Relaxed structures: In0.375Ga0.625As0.8125Sb0.1875/Al0.0625Ga0.9375As0.5Sb0.5 on InP(001)

Each layer is strained to the substrate's lattice, and an alloy is one quasirandom cell.

A superlattice of the two layers (Al2As30Ga37In9Sb18), relaxed in r2SCAN:
96
Lattice="8.3226 0 0 0 8.3226 0 0 0 35.3619" pbc="T T T"
Ga 4.201 4.048 0.697
Ga 8.285 4.075 0.743
Ga 4.167 0.124 0.77
In 0.01 0.08 0.872
As 2.09 4.031 2.034
As 6.234 4.041 2.131
As 2.219 0.145 2.264
As 6.12 0.145 2.265
In 2.078 6.175 3.537
In 6.262 6.22 3.601
Ga 6.198 2.135 3.7
Ga 2.129 2.173 3.657
As 0.021 2.122 4.963
As 4.143 2.234 5.143
As 0.033 6.225 5.128
Sb 4.143 6.136 5.322
In 0.086 0.064 6.575
In 4.057 0.156 6.731
In 0.005 4.113 6.671
Ga 4.156 4.046 6.821
As 2.143 4.108 8.223
As 6.179 4.097 8.221
As 2.022 0.032 8.34
Sb 6.283 0.015 8.326
Ga 2.029 6.191 9.597
Ga 2.087 2.112 9.679
Ga 6.298 6.086 9.672
Ga 6.225 2.19 9.754
As 0.016 2.21 11
As 0.022 6.09 11.046
As 4.138 2.105 11.115
Sb 4.144 6.222 11.17
In 8.317 0.032 12.424
Ga 0.036 4.094 12.521
Ga 4.16 0.127 12.586
Ga 4.125 4.038 12.626
As 6.274 4.032 13.889
As 2.124 0.125 13.96
As 6.191 0.118 13.957
As 2.045 4.042 13.979
In 6.309 6.215 15.334
Ga 6.255 2.095 15.414
In 2.003 6.26 15.388
Ga 2.062 2.067 15.461
As 4.179 2.068 16.82
As 8.299 2.061 16.839
Sb 4.177 6.237 17.031
As 8.295 6.257 17.024
Al 8.225 0.054 18.319
Ga 4.164 3.996 18.33
Ga 8.314 4.101 18.264
Ga 4.237 0.141 18.38
As 6.243 0.081 19.802
Sb 2.073 0.073 19.854
Sb 2.072 4.093 19.86
Sb 6.248 4.112 19.861
Ga 6.232 6.38 21.207
Ga 2.088 6.246 21.327
Ga 6.194 1.971 21.377
Ga 2.154 2.078 21.511
Sb 4.2 6.269 22.843
Sb 8.284 6.285 22.842
As 4.212 2.039 22.856
Sb 8.293 2.049 22.938
Ga 4.272 4.052 24.269
Ga 4.172 0.094 24.373
Ga 8.197 4.187 24.396
Ga 0.001 8.308 24.5
As 2.12 0.034 25.797
As 6.212 0.022 25.796
Sb 2.112 4.146 25.782
As 6.194 4.137 25.8
Ga 6.146 6.248 27.118
Ga 6.233 2.072 27.199
Ga 2.194 6.356 27.202
Ga 2.085 1.985 27.292
As 4.191 2.045 28.613
As 8.288 2.041 28.618
As 4.2 6.29 28.601
Sb 8.302 6.266 28.627
Ga 4.166 4.175 29.885
Ga 4.262 0 30.04
Ga 0.002 4.045 30.033
Al 8.195 0.115 30.144
Sb 2.143 4.139 31.523
Sb 6.186 4.156 31.516
Sb 2.114 0.021 31.553
As 6.194 0.035 31.574
Ga 6.099 2.018 33.036
Ga 6.225 6.335 32.99
Ga 2.25 2.087 33.126
Ga 2.093 6.232 33.077
Sb 8.313 2.12 34.426
As 4.199 2.059 34.605
Sb 8.296 6.196 34.584
Sb 4.184 6.271 34.634
